Relaxed point defects in RbKO (Pnma)

Each is one defect in a periodic cell, named by the atoms that it adds and removes. Nearby atoms may have rearranged, and its site needn't be the most stable one. Unless it was free, the lattice is the bulk crystal's, which may come from another functional.

One O vacancy (K16O15Rb16, charge +2), relaxed in r2SCAN:
47
Lattice="-7.1473 0 8.0896 -7.1473 0 -8.0896 -7.1473 -8.8263 0" pbc="T T T"
K -9.747 -3.313 -7.541
Rb -7.502 -1.278 -6.567
Rb -10.762 -5.371 -5.388
O -15.839 -7.724 -4.947
O -8.835 -3.284 -4.936
K -13.221 -7.725 -4.571
K -8.144 -5.493 -3.464
K -15.327 -5.521 -3.367
K -8.175 -1.103 -3.36
O -12.599 -5.544 -3.212
O -5.449 -1.084 -3.211
Rb -17.649 -7.734 -2.774
Rb -10.557 -7.725 -2.652
Rb -10.508 -3.32 -2.664
Rb -14.057 -7.72 -1.388
Rb -14.149 -3.291 -1.375
Rb -6.99 -3.345 -1.38
O -8.992 -5.538 -0.861
O -1.844 -1.075 -0.858
O -16.265 -5.539 -0.823
O -9.134 -1.068 -0.825
K -11.793 -1.129 -0.724
K -11.73 -5.508 -0.647
K -4.583 -1.115 -0.644
K -9.749 -3.302 0.548
K -16.541 -7.72 0.639
K -9.745 -7.722 0.652
O -12.437 -7.727 0.846
O -5.271 -3.434 0.843
O -12.419 -3.204 0.845
Rb -14.395 -5.409 1.362
Rb -7.253 -1.215 1.358
Rb -7.504 -5.34 1.523
Rb -10.934 -5.514 2.649
Rb -3.779 -1.104 2.648
Rb -10.76 -1.24 2.704
O -8.828 -3.329 3.15
O -16.054 -7.723 3.212
K -13.313 -7.726 3.396
K -13.222 -3.296 3.479
K -6.072 -3.324 3.482
K -8.141 -1.124 4.632
O -12.604 -5.528 4.901
O -5.451 -1.097 4.898
Rb -10.513 -3.295 5.422
Rb -14.346 -7.716 6.665
K -11.773 -5.502 7.363

One O vacancy (K16O15Rb16, charge +1, atomic moments summing to 0.5 μB), relaxed in r2SCAN:
47
Lattice="-7.1473 0 8.0896 -7.1473 0 -8.0896 -7.1473 -8.8263 0" pbc="T T T"
K -9.734 -3.321 -7.505
Rb -7.452 -1.238 -6.624
Rb -10.807 -5.432 -5.394
O -15.939 -7.723 -4.901
O -8.83 -3.287 -4.925
K -13.285 -7.724 -4.598
K -8.147 -5.492 -3.461
K -15.335 -5.519 -3.387
K -8.184 -1.101 -3.384
O -12.6 -5.545 -3.201
O -5.452 -1.082 -3.201
Rb -17.687 -7.731 -2.698
Rb -10.553 -7.726 -2.657
Rb -10.513 -3.327 -2.67
Rb -14.083 -7.721 -1.38
Rb -14.139 -3.305 -1.391
Rb -6.985 -3.326 -1.395
O -9.017 -5.519 -0.864
O -1.874 -1.095 -0.863
O -16.214 -5.517 -0.834
O -9.074 -1.097 -0.835
K -11.768 -1.15 -0.691
K -11.737 -5.512 -0.638
K -4.594 -1.111 -0.633
K -16.621 -7.723 0.636
K -9.71 -7.721 0.644
K -9.734 -3.298 0.585
O -12.412 -7.727 0.839
O -5.271 -3.359 0.839
O -12.42 -3.275 0.84
Rb -14.41 -5.443 1.376
Rb -7.265 -1.187 1.374
Rb -7.446 -5.38 1.465
Rb -10.916 -5.515 2.655
Rb -10.806 -1.183 2.699
Rb -3.765 -1.103 2.654
O -16.003 -7.723 3.228
O -8.825 -3.326 3.163
K -13.28 -7.726 3.396
K -13.233 -3.29 3.452
K -6.08 -3.33 3.458
K -8.142 -1.128 4.635
O -12.601 -5.509 4.888
O -5.448 -1.115 4.888
Rb -10.52 -3.286 5.417
Rb -14.291 -7.715 6.643
K -11.758 -5.477 7.395

One K vacancy (K15O16Rb16, charge -1), relaxed in r2SCAN:
47
Lattice="-7.1473 0 8.0896 -7.1473 0 -8.0896 -7.1473 -8.8263 0" pbc="T T T"
K -9.642 -3.336 -7.365
Rb -7.264 -0.807 -6.567
Rb -11.123 -5.737 -5.469
O -8.794 -3.253 -4.834
K -15.204 -5.6 -3.453
K -8.282 -5.526 -3.443
K -8.049 -1.016 -3.446
O -12.54 -5.404 -3.097
O -5.385 -1.224 -3.097
Rb -10.789 -7.728 -2.754
Rb -10.516 -3.282 -2.667
Rb -17.726 -7.726 -2.646
Rb -14.018 -7.721 -1.509
Rb -7.011 -3.367 -1.371
Rb -14.161 -3.25 -1.366
O -16.144 -5.509 -0.876
O -8.996 -1.106 -0.876
O -9.003 -5.502 -0.787
O -1.859 -1.116 -0.784
K -11.745 -1.141 -0.669
K -11.708 -5.441 -0.587
K -4.564 -1.186 -0.582
K -9.795 -7.722 0.53
K -16.755 -7.723 0.552
O -19.474 -7.726 0.67
K -9.639 -3.288 0.714
O -12.483 -7.728 0.786
O -5.236 -3.355 0.873
O -12.379 -3.278 0.872
Rb -14.442 -5.51 1.368
Rb -7.297 -1.115 1.37
Rb -7.265 -5.809 1.514
Rb -11.113 -0.905 2.621
Rb -10.864 -5.51 2.682
Rb -3.713 -1.104 2.682
O -9.015 -7.719 3.126
O -16.031 -7.723 3.175
O -8.798 -3.352 3.25
K -13.279 -7.725 3.381
K -13.259 -3.318 3.425
K -6.111 -3.307 3.424
K -8.277 -1.092 4.649
O -12.662 -5.56 4.861
O -5.513 -1.067 4.86
Rb -10.508 -3.341 5.427
Rb -14.141 -7.724 6.612
K -11.744 -5.483 7.419

One interstitial O atom (K16O17Rb16, charge -2), loosely relaxed in r2SCAN:
49
Lattice="-7.1473 0 8.0896 -7.1473 0 -8.0896 -7.1473 -8.8263 0" pbc="T T T"
O -12.784 -7.206 -7.489
K -9.532 -3.291 -7.533
Rb -7.287 -1.118 -6.783
Rb -10.929 -5.38 -5.569
O -16.031 -7.742 -4.968
O -8.923 -3.283 -4.953
K -13.095 -7.912 -4.937
K -15.142 -5.718 -3.578
K -8.011 -5.301 -3.591
K -8.318 -1.101 -3.53
O -12.511 -5.533 -3.316
O -5.789 -1.112 -2.859
Rb -10.395 -7.312 -2.663
Rb -17.636 -7.686 -2.532
Rb -10.52 -3.31 -2.504
Rb -14.14 -3.546 -1.523
Rb -14.21 -7.916 -1.371
Rb -7.078 -3.131 -1.355
O -16.225 -5.553 -0.996
O -9.09 -5.476 -0.983
O -1.806 -1.115 -0.975
O -9.146 -1.087 -0.878
K -11.82 -5.728 -0.665
K -11.983 -1.014 -0.658
K -4.476 -1.123 -0.641
K -9.55 -7.764 0.558
O -12.802 -3.904 0.666
O -12.345 -7.857 0.864
O -5.196 -3.217 0.869
K -10.247 -2.95 0.935
K -17.359 -8.085 0.969
Rb -14.651 -5.826 1.289
Rb -7.496 -5.266 1.297
Rb -7.469 -1.12 1.419
O -11.815 -1.117 1.832
Rb -10.933 -5.629 2.517
Rb -3.731 -1.113 2.561
K -13.104 -3.13 3.181
O -15.834 -7.681 3.313
O -8.695 -3.363 3.293
K -13.146 -7.743 3.4
K -6.01 -3.299 3.399
Rb -10.563 -1.11 3.869
O -12.52 -5.505 4.783
K -7.813 -1.112 4.776
O -5.278 -1.111 4.809
Rb -10.386 -3.719 5.431
Rb -14.188 -7.466 6.527
K -11.815 -5.33 7.419

One interstitial O atom (K16O17Rb16, charge -1, atomic moments summing to 0.8 μB), loosely relaxed in r2SCAN:
49
Lattice="-7.1473 0 8.0896 -7.1473 0 -8.0896 -7.1473 -8.8263 0" pbc="T T T"
K -9.635 -3.313 -7.499
O -12.652 -7.386 -7.406
Rb -7.419 -1.103 -6.799
Rb -10.903 -5.483 -5.507
O -16.01 -7.725 -4.959
O -8.879 -3.305 -4.954
K -13.175 -7.907 -4.832
K -15.196 -5.666 -3.53
K -8.054 -5.363 -3.539
K -8.299 -1.104 -3.503
O -12.545 -5.551 -3.268
O -5.71 -1.111 -2.933
Rb -17.637 -7.674 -2.59
Rb -10.442 -7.426 -2.592
Rb -10.499 -3.353 -2.572
Rb -14.175 -3.516 -1.465
Rb -14.18 -7.87 -1.389
Rb -7.04 -3.175 -1.387
O -1.856 -1.106 -1
O -16.239 -5.547 -0.933
O -9.083 -5.496 -0.932
O -9.104 -1.101 -0.895
K -11.938 -1.08 -0.797
K -11.805 -5.642 -0.641
K -4.512 -1.117 -0.647
K -9.649 -7.732 0.595
O -12.657 -3.711 0.708
K -17.189 -8.055 0.844
O -12.37 -7.807 0.848
O -5.219 -3.262 0.848
K -10.087 -2.952 0.85
Rb -14.591 -5.715 1.329
Rb -7.453 -5.339 1.333
Rb -7.327 -1.115 1.383
O -11.958 -1.037 1.657
Rb -10.917 -5.545 2.573
Rb -3.723 -1.112 2.572
K -13.18 -3.12 3.244
O -15.885 -7.681 3.292
O -8.747 -3.362 3.276
K -13.171 -7.712 3.395
K -6.024 -3.337 3.395
Rb -10.533 -1.11 3.685
K -7.837 -1.118 4.747
O -5.306 -1.113 4.745
O -12.551 -5.492 4.829
Rb -10.444 -3.62 5.497
Rb -14.205 -7.52 6.6
K -11.811 -5.419 7.452

One interstitial Rb atom (K16O16Rb17, charge +1), loosely relaxed in r2SCAN:
49
Lattice="-7.1473 0 8.0896 -7.1473 0 -8.0896 -7.1473 -8.8263 0" pbc="T T T"
K -9.712 -3.314 -7.556
Rb -7.39 -1.106 -6.755
Rb -10.853 -5.536 -5.536
O -15.953 -7.67 -5.005
O -8.803 -3.361 -5.008
K -13.234 -7.781 -4.701
K -15.175 -5.559 -3.53
K -8.024 -5.474 -3.533
K -8.376 -1.104 -3.454
O -12.568 -5.457 -3.281
O -5.793 -1.106 -3.115
Rb -17.663 -7.679 -2.755
Rb -10.514 -3.358 -2.76
Rb -10.49 -7.077 -2.568
Rb -14.131 -7.777 -1.449
Rb -14.228 -3.361 -1.446
Rb -6.989 -3.254 -1.446
K -11.854 -1.107 -0.98
O -1.843 -1.101 -0.987
O -16.153 -5.533 -0.902
O -9 -5.492 -0.901
O -9.16 -1.102 -0.786
K -11.908 -5.389 -0.586
K -4.657 -1.105 -0.608
K -16.762 -7.654 0.538
K -9.704 -7.72 0.533
K -9.623 -3.38 0.539
O -12.382 -7.66 0.729
O -5.241 -3.378 0.73
O -19.614 -7.786 0.752
O -12.468 -3.25 0.754
Rb -7.391 -1.11 1.343
Rb -7.344 -5.58 1.374
Rb -14.491 -5.449 1.372
Rb -11.103 -1.099 1.854
Rb -3.623 -1.1 2.471
Rb -10.856 -5.508 2.551
O -15.974 -7.78 3.238
O -8.821 -3.253 3.237
K -13.167 -7.695 3.255
K -6.014 -3.347 3.26
K -13.23 -3.255 3.39
K -7.599 -1.104 4.534
O -5.129 -1.108 4.611
Rb -10.361 -1.104 4.736
O -12.568 -5.592 4.806
Rb -10.5 -3.958 5.511
Rb -14.22 -7.669 6.642
K -11.904 -5.645 7.506

One interstitial K atom (K17O16Rb16, charge +1), relaxed in r2SCAN:
49
Lattice="-7.1473 0 8.0896 -7.1473 0 -8.0896 -7.1473 -8.8263 0" pbc="T T T"
K -9.598 -3.327 -7.468
Rb -7.373 -1.096 -6.724
Rb -10.878 -5.5 -5.437
O -15.971 -7.77 -4.876
O -8.812 -3.324 -4.817
K -13.148 -7.875 -4.56
K -15.297 -5.535 -3.457
K -8.221 -5.537 -3.402
K -8.224 -1.11 -3.4
O -12.611 -5.588 -3.248
O -5.406 -1.191 -3.215
Rb -10.509 -7.78 -2.626
Rb -17.658 -7.701 -2.63
Rb -10.508 -3.329 -2.639
Rb -6.659 -3.325 -1.916
Rb -14.226 -3.325 -1.485
Rb -14.162 -7.742 -1.418
O -16.203 -5.587 -0.905
O -1.906 -1.057 -0.901
K -11.849 -5.562 -0.696
O -9.017 -5.435 -0.702
O -9.022 -1.202 -0.709
K -11.854 -1.091 -0.706
K -4.611 -1.127 -0.601
K -16.947 -7.725 0.589
K -9.797 -7.747 0.595
K -10.262 -3.317 0.553
O -12.734 -3.331 0.691
O -19.577 -7.82 0.839
O -12.428 -7.665 0.84
K -7.622 -3.327 0.789
O -5.114 -3.33 0.857
Rb -14.52 -5.561 1.363
Rb -7.305 -6.101 1.526
Rb -7.312 -0.554 1.526
Rb -10.806 -5.569 2.67
Rb -3.73 -1.154 2.651
Rb -10.81 -1.071 2.67
O -8.84 -3.322 3.099
O -15.973 -7.702 3.213
K -13.242 -3.328 3.207
K -13.145 -7.603 3.525
K -6.054 -3.327 3.452
K -8.149 -1.114 4.633
O -5.465 -1.07 4.836
O -12.557 -5.464 4.873
Rb -10.464 -3.327 5.422
Rb -14.167 -7.735 6.672
K -11.761 -5.526 7.484

O in place of one Rb atom (K16O17Rb15, charge -1), loosely relaxed in r2SCAN:
48
Lattice="-7.1473 0 8.0896 -7.1473 0 -8.0896 -7.1473 -8.8263 0" pbc="T T T"
K -9.902 -3.148 -7.482
Rb -7.33 -1.148 -6.631
Rb -10.86 -5.779 -5.711
O -8.768 -3.199 -4.891
O -16.06 -7.725 -4.826
K -13.33 -7.724 -4.585
K -8.259 -5.532 -3.531
O -12.487 -5.492 -3.393
O -5.335 -1.131 -3.393
K -15.206 -5.66 -3.212
K -8.057 -0.966 -3.215
Rb -10.585 -7.716 -2.654
Rb -10.551 -3.403 -2.669
Rb -17.834 -7.727 -2.649
Rb -7.097 -3.459 -1.467
Rb -14.246 -3.16 -1.467
O -9.062 -5.551 -0.917
O -1.919 -1.065 -0.917
O -16.329 -5.263 -0.831
O -9.182 -1.353 -0.834
K -12.109 -5.689 -0.74
K -11.809 -1.11 -0.671
K -4.955 -0.932 -0.744
K -16.001 -7.722 0.192
O -13.403 -7.724 0.489
K -9.465 -7.722 0.571
K -9.9 -3.471 0.606
O -12.553 -3.334 0.729
O -5.404 -3.289 0.733
O -19.671 -7.726 0.827
O -11.959 -7.725 1.002
Rb -14.597 -5.2 1.381
Rb -7.446 -1.419 1.373
Rb -7.327 -5.477 1.46
Rb -10.853 -0.841 2.381
Rb -10.793 -5.571 2.755
Rb -3.653 -1.047 2.755
O -16.064 -7.718 3.145
K -13.4 -7.722 3.223
O -8.767 -3.412 3.197
K -13.148 -3.305 3.407
K -6.006 -3.32 3.41
K -8.26 -1.08 4.558
O -12.692 -5.598 4.838
O -5.548 -1.03 4.837
Rb -10.545 -3.219 5.419
Rb -14.128 -7.722 6.598
K -11.808 -5.51 7.418

O in place of one K atom (K15O17Rb16, charge -1), loosely relaxed in r2SCAN:
48
Lattice="-7.1473 0 8.0896 -7.1473 0 -8.0896 -7.1473 -8.8263 0" pbc="T T T"
K -9.644 -3.367 -7.46
Rb -7.309 -1.065 -6.678
Rb -11.003 -5.688 -5.597
O -8.718 -3.247 -4.928
O -13.016 -5.994 -3.644
K -15.591 -5.66 -3.456
K -7.971 -0.989 -3.531
K -8.346 -5.538 -3.445
O -11.975 -5.052 -3.113
O -5.366 -1.251 -3.123
Rb -10.862 -7.716 -2.831
Rb -17.852 -7.891 -2.658
Rb -10.3 -3.092 -2.652
Rb -14.1 -7.734 -1.492
Rb -14.129 -3.362 -1.526
Rb -7.008 -3.45 -1.332
O -16.154 -5.551 -0.857
O -8.981 -1.148 -0.897
O -1.856 -1.193 -0.842
O -8.97 -5.555 -0.734
K -11.792 -1.231 -0.663
K -11.642 -5.466 -0.561
K -4.582 -1.162 -0.622
K -16.752 -7.783 0.518
K -9.784 -7.799 0.509
O -19.457 -7.813 0.606
O -12.494 -7.726 0.761
K -9.615 -3.359 0.771
O -12.421 -3.342 0.841
O -5.206 -3.341 0.827
Rb -7.291 -1.163 1.347
Rb -14.458 -5.499 1.37
Rb -7.188 -6.124 1.7
Rb -10.966 -5.617 2.623
Rb -3.76 -1.206 2.629
Rb -11.149 -0.884 2.589
O -9.128 -7.805 3.118
O -16.056 -7.731 3.15
O -8.844 -3.379 3.289
K -6.15 -3.425 3.35
K -13.34 -7.778 3.358
K -13.22 -3.369 3.443
K -8.295 -1.106 4.622
O -12.691 -5.633 4.843
O -5.534 -1.14 4.823
Rb -10.564 -3.298 5.433
Rb -14.192 -7.731 6.615
K -11.766 -5.541 7.383

O in place of one K atom (K15O17Rb16, charge -3), relaxed in r2SCAN:
48
Lattice="-7.1473 0 8.0896 -7.1473 0 -8.0896 -7.1473 -8.8263 0" pbc="T T T"
K -9.633 -3.391 -7.32
Rb -7.237 -0.624 -6.637
Rb -11.379 -5.906 -5.382
O -8.702 -3.204 -4.851
O -13.224 -7.735 -4.506
K -14.851 -5.855 -3.64
K -7.708 -0.789 -3.613
K -8.418 -5.544 -3.452
O -12.358 -4.954 -2.877
O -5.203 -1.689 -2.877
Rb -11.228 -7.731 -2.731
Rb -17.748 -7.73 -2.601
Rb -10.317 -3.135 -2.638
Rb -14.214 -7.716 -1.351
Rb -14.139 -3.286 -1.392
Rb -6.992 -3.343 -1.401
O -8.951 -1.073 -0.857
O -16.098 -5.546 -0.848
O -8.995 -5.445 -0.765
O -1.845 -1.173 -0.764
K -11.772 -1.197 -0.724
K -11.653 -5.377 -0.504
K -4.5 -1.255 -0.503
O -19.439 -7.722 0.252
K -9.872 -7.723 0.429
K -16.831 -7.728 0.6
O -12.534 -7.731 0.719
K -9.638 -3.227 0.76
O -5.234 -3.393 0.91
O -12.372 -3.242 0.911
Rb -7.239 -5.941 1.42
Rb -14.437 -5.486 1.415
Rb -7.285 -1.146 1.406
Rb -10.818 -5.451 2.712
Rb -3.669 -1.171 2.715
Rb -11.37 -0.743 2.716
O -9.411 -7.724 3.02
O -16.043 -7.728 3.178
O -8.698 -3.418 3.224
K -13.199 -7.729 3.309
K -13.218 -3.372 3.446
K -6.065 -3.257 3.451
K -8.409 -1.085 4.635
O -12.721 -5.624 4.818
O -5.567 -1.007 4.823
Rb -10.299 -3.495 5.447
Rb -14.194 -7.729 6.436
K -11.763 -5.427 7.357

O in place of one K atom (K15O17Rb16, charge -2, atomic moments summing to 0.8 μB), relaxed in r2SCAN:
48
Lattice="-7.1473 0 8.0896 -7.1473 0 -8.0896 -7.1473 -8.8263 0" pbc="T T T"
K -9.653 -3.355 -7.3
Rb -7.2 -0.505 -6.506
Rb -11.474 -6.13 -5.336
O -8.767 -3.196 -4.83
O -13.075 -8.203 -4.171
K -14.977 -5.815 -3.581
K -8.402 -5.517 -3.519
K -7.973 -0.914 -3.505
O -12.48 -5.096 -2.957
O -5.251 -1.534 -2.951
Rb -10.809 -7.84 -2.65
Rb -10.459 -3.196 -2.661
Rb -17.745 -7.687 -2.61
Rb -14.014 -7.758 -1.459
Rb -6.995 -3.352 -1.493
Rb -14.159 -3.28 -1.355
O -16.113 -5.509 -0.908
O -8.994 -1.067 -0.89
O -9.015 -5.448 -0.83
O -1.886 -1.107 -0.819
K -11.812 -1.136 -0.7
K -11.679 -5.432 -0.572
K -4.526 -1.246 -0.501
O -19.468 -7.677 0.434
K -16.777 -7.702 0.547
K -9.799 -7.696 0.507
K -9.685 -3.219 0.664
O -12.465 -7.743 0.791
O -5.305 -3.377 0.857
O -12.363 -3.284 0.867
Rb -14.427 -5.518 1.333
Rb -7.333 -5.546 1.363
Rb -7.311 -1.132 1.366
Rb -10.872 -5.463 2.68
Rb -3.703 -1.069 2.695
Rb -11.153 -0.918 2.673
O -9.245 -7.679 3.071
O -16.041 -7.769 3.176
O -8.722 -3.411 3.164
K -13.267 -7.702 3.357
K -13.279 -3.305 3.368
K -6.039 -3.251 3.433
K -8.257 -1.123 4.636
O -12.716 -5.537 4.829
O -5.528 -1.001 4.837
Rb -10.351 -3.455 5.408
Rb -14.188 -7.668 6.528
K -11.735 -5.426 7.397

Rb in place of one O atom (K16O15Rb17, charge +1), loosely relaxed in r2SCAN:
48
Lattice="-7.1473 0 8.0896 -7.1473 0 -8.0896 -7.1473 -8.8263 0" pbc="T T T"
K -9.775 -3.341 -7.504
Rb -10.748 -5.49 -5.301
O -16.001 -7.726 -4.935
O -8.774 -3.349 -4.865
K -13.155 -7.725 -4.422
K -15.277 -5.525 -3.488
K -8.128 -1.094 -3.487
K -8.092 -5.467 -3.395
O -12.583 -5.434 -3.192
O -5.442 -1.199 -3.196
Rb -17.589 -7.726 -2.641
Rb -10.327 -7.719 -2.566
Rb -10.405 -3.346 -2.605
Rb -14.244 -7.719 -1.451
Rb -14.107 -3.422 -1.435
Rb -6.956 -3.201 -1.438
O -16.143 -5.46 -0.896
O -8.996 -1.167 -0.895
O -9.007 -5.589 -0.744
K -11.797 -5.534 -0.686
K -11.697 -1.235 -0.697
K -4.652 -1.086 -0.692
O -1.859 -1.022 -0.75
K -10.256 -7.733 0.629
K -9.787 -3.277 0.599
K -16.62 -7.729 0.674
O -12.723 -7.727 0.67
Rb -7.519 -7.705 0.832
O -12.38 -3.458 0.846
O -5.216 -3.161 0.849
Rb -14.457 -5.494 1.392
Rb -7.305 -1.132 1.39
Rb -7.285 -4.793 1.452
Rb -14.44 -1.797 1.455
Rb -10.755 -5.439 2.679
Rb -3.606 -1.194 2.683
Rb -10.754 -1.126 2.796
K -13.115 -7.728 3.172
O -8.775 -3.275 3.225
O -15.829 -7.723 3.32
K -13.08 -3.425 3.527
K -5.921 -3.203 3.547
K -8.098 -1.163 4.688
O -12.491 -5.572 4.838
O -5.34 -1.058 4.844
Rb -10.423 -3.275 5.469
Rb -13.808 -7.733 6.045
K -11.689 -5.39 7.386

Rb in place of one O atom (K16O15Rb17, charge +3), loosely relaxed in r2SCAN:
48
Lattice="-7.1473 0 8.0896 -7.1473 0 -8.0896 -7.1473 -8.8263 0" pbc="T T T"
K -9.797 -3.349 -7.564
Rb -7.435 -1.791 -6.483
Rb -10.755 -5.38 -5.36
O -15.717 -7.728 -5.035
O -8.895 -3.342 -4.874
K -13.072 -7.72 -4.336
K -8.178 -5.402 -3.452
K -15.288 -5.522 -3.408
K -8.112 -1.105 -3.399
O -12.57 -5.438 -3.201
O -5.401 -1.177 -3.203
Rb -17.565 -7.737 -2.775
Rb -10.362 -7.745 -2.566
Rb -10.482 -3.231 -2.614
Rb -14.18 -7.714 -1.399
Rb -14.131 -3.364 -1.386
Rb -6.981 -3.306 -1.378
O -16.281 -5.551 -0.834
O -9.154 -1.061 -0.835
O -8.784 -5.669 -0.695
K -11.719 -5.507 -0.69
K -11.831 -1.127 -0.719
K -4.596 -1.124 -0.676
O -1.662 -0.962 -0.701
K -9.795 -3.273 0.526
K -10.022 -7.723 0.592
K -16.555 -7.718 0.69
O -12.568 -7.726 0.682
Rb -7.164 -7.729 0.84
O -12.386 -3.304 0.828
O -5.242 -3.343 0.832
Rb -7.266 -1.175 1.349
Rb -14.4 -5.454 1.359
Rb -7.442 -4.84 1.629
Rb -10.795 -5.471 2.638
Rb -3.623 -1.143 2.638
Rb -10.74 -1.225 2.726
K -13.151 -7.733 3.146
O -8.895 -3.261 3.215
O -15.922 -7.724 3.276
K -13.072 -3.421 3.565
K -5.921 -3.188 3.562
K -8.147 -1.214 4.652
O -12.518 -5.593 4.86
O -5.359 -1.021 4.865
Rb -10.48 -3.356 5.473
Rb -14.072 -7.704 5.915
K -11.798 -5.499 7.358

Rb in place of one O atom (K16O15Rb17, charge +2, atomic moments summing to 0.5 μB), relaxed in r2SCAN:
48
Lattice="-7.1473 0 8.0896 -7.1473 0 -8.0896 -7.1473 -8.8263 0" pbc="T T T"
K -9.772 -3.324 -7.522
Rb -7.339 -1.771 -6.518
Rb -10.755 -5.453 -5.356
O -15.878 -7.723 -4.97
O -8.813 -3.361 -4.86
K -13.134 -7.724 -4.463
K -15.271 -5.503 -3.431
K -8.142 -5.468 -3.407
K -8.116 -1.118 -3.428
O -12.571 -5.448 -3.23
O -5.421 -1.176 -3.23
Rb -17.547 -7.727 -2.695
Rb -10.367 -7.727 -2.578
Rb -10.441 -3.316 -2.609
Rb -14.204 -7.72 -1.474
Rb -14.125 -3.345 -1.397
Rb -6.979 -3.286 -1.395
O -16.191 -5.484 -0.864
O -9.046 -1.135 -0.865
O -8.945 -5.611 -0.705
K -11.794 -5.506 -0.693
K -11.718 -1.174 -0.683
K -4.65 -1.118 -0.692
O -1.8 -1.003 -0.707
O -12.697 -7.728 0.649
K -10.22 -7.724 0.614
K -9.777 -3.294 0.572
K -16.563 -7.726 0.67
Rb -7.459 -7.72 0.76
O -12.38 -3.366 0.843
O -5.228 -3.264 0.843
Rb -14.438 -5.459 1.372
Rb -7.29 -1.167 1.369
Rb -7.342 -4.843 1.579
Rb -10.752 -5.443 2.679
Rb -10.756 -1.162 2.739
Rb -3.595 -1.176 2.68
K -13.137 -7.728 3.125
O -8.818 -3.257 3.231
O -15.866 -7.724 3.296
K -13.078 -3.445 3.562
K -5.921 -3.176 3.564
K -8.139 -1.156 4.682
O -12.484 -5.591 4.864
O -5.332 -1.034 4.865
Rb -10.452 -3.304 5.478
Rb -13.822 -7.726 5.967
K -11.712 -5.451 7.404

K in place of one O atom (K17O15Rb16, charge +1), relaxed in r2SCAN:
48
Lattice="-7.1473 0 8.0896 -7.1473 0 -8.0896 -7.1473 -8.8263 0" pbc="T T T"
K -9.758 -3.335 -7.506
Rb -7.287 -1.733 -6.633
Rb -10.769 -5.476 -5.328
O -15.941 -7.724 -4.994
O -8.774 -3.336 -4.877
K -13.167 -7.724 -4.438
K -15.275 -5.531 -3.483
K -8.12 -1.089 -3.481
K -8.115 -5.467 -3.406
O -12.572 -5.436 -3.191
O -5.426 -1.191 -3.191
Rb -17.602 -7.728 -2.67
Rb -10.37 -7.728 -2.601
Rb -10.417 -3.318 -2.626
Rb -14.218 -7.721 -1.431
Rb -14.1 -3.412 -1.431
Rb -6.954 -3.22 -1.431
O -16.145 -5.467 -0.892
O -9 -1.158 -0.893
O -8.963 -5.623 -0.731
K -11.773 -5.526 -0.683
K -11.704 -1.22 -0.692
K -4.637 -1.096 -0.68
O -1.826 -1 -0.738
K -10.193 -7.726 0.587
K -9.761 -3.288 0.591
K -16.636 -7.727 0.664
O -12.671 -7.726 0.706
K -7.55 -7.721 0.842
O -12.371 -3.439 0.847
O -5.218 -3.188 0.847
Rb -14.444 -5.495 1.39
Rb -7.298 -1.132 1.388
Rb -7.28 -4.88 1.464
Rb -10.775 -5.458 2.664
Rb -3.621 -1.166 2.662
Rb -10.767 -1.139 2.77
K -13.151 -7.728 3.217
O -8.773 -3.284 3.215
O -15.864 -7.723 3.299
K -13.095 -3.419 3.523
K -5.939 -3.203 3.528
K -8.106 -1.157 4.683
O -12.51 -5.575 4.847
O -5.353 -1.05 4.852
Rb -10.43 -3.288 5.456
Rb -13.88 -7.722 6.13
K -11.693 -5.4 7.386

K in place of one O atom (K17O15Rb16, charge +3), relaxed in r2SCAN:
48
Lattice="-7.1473 0 8.0896 -7.1473 0 -8.0896 -7.1473 -8.8263 0" pbc="T T T"
K -9.739 -3.289 -7.547
Rb -7.37 -1.64 -6.41
Rb -10.746 -5.363 -5.401
O -15.762 -7.726 -5.066
O -8.836 -3.33 -4.865
K -13.114 -7.723 -4.497
K -15.25 -5.474 -3.354
K -8.211 -5.461 -3.449
O -12.55 -5.466 -3.264
K -8.08 -1.152 -3.343
O -5.385 -1.151 -3.262
Rb -17.52 -7.734 -2.789
Rb -10.43 -7.74 -2.598
Rb -10.477 -3.254 -2.614
Rb -14.155 -7.714 -1.503
Rb -6.968 -3.456 -1.356
Rb -14.123 -3.203 -1.361
O -16.227 -5.51 -0.832
O -9.103 -1.095 -0.835
O -8.862 -5.686 -0.664
K -11.791 -5.467 -0.718
K -4.654 -1.158 -0.704
K -11.72 -1.091 -0.675
O -1.726 -0.937 -0.666
K -9.741 -3.331 0.539
K -10.242 -7.719 0.598
K -16.381 -7.719 0.702
O -12.721 -7.728 0.652
K -7.579 -7.728 0.653
O -5.212 -3.394 0.839
O -12.361 -3.249 0.837
Rb -14.387 -5.374 1.337
Rb -7.25 -1.255 1.325
Rb -7.379 -4.988 1.691
Rb -10.765 -5.451 2.689
Rb -10.736 -1.248 2.686
Rb -3.594 -1.16 2.688
K -13.194 -7.734 3.129
O -8.84 -3.281 3.22
O -15.919 -7.727 3.297
K -13.095 -3.437 3.572
K -5.942 -3.177 3.564
K -8.186 -1.161 4.644
O -12.504 -5.59 4.908
O -5.349 -1.027 4.904
Rb -10.477 -3.344 5.476
Rb -13.945 -7.714 5.953
K -11.691 -5.536 7.409
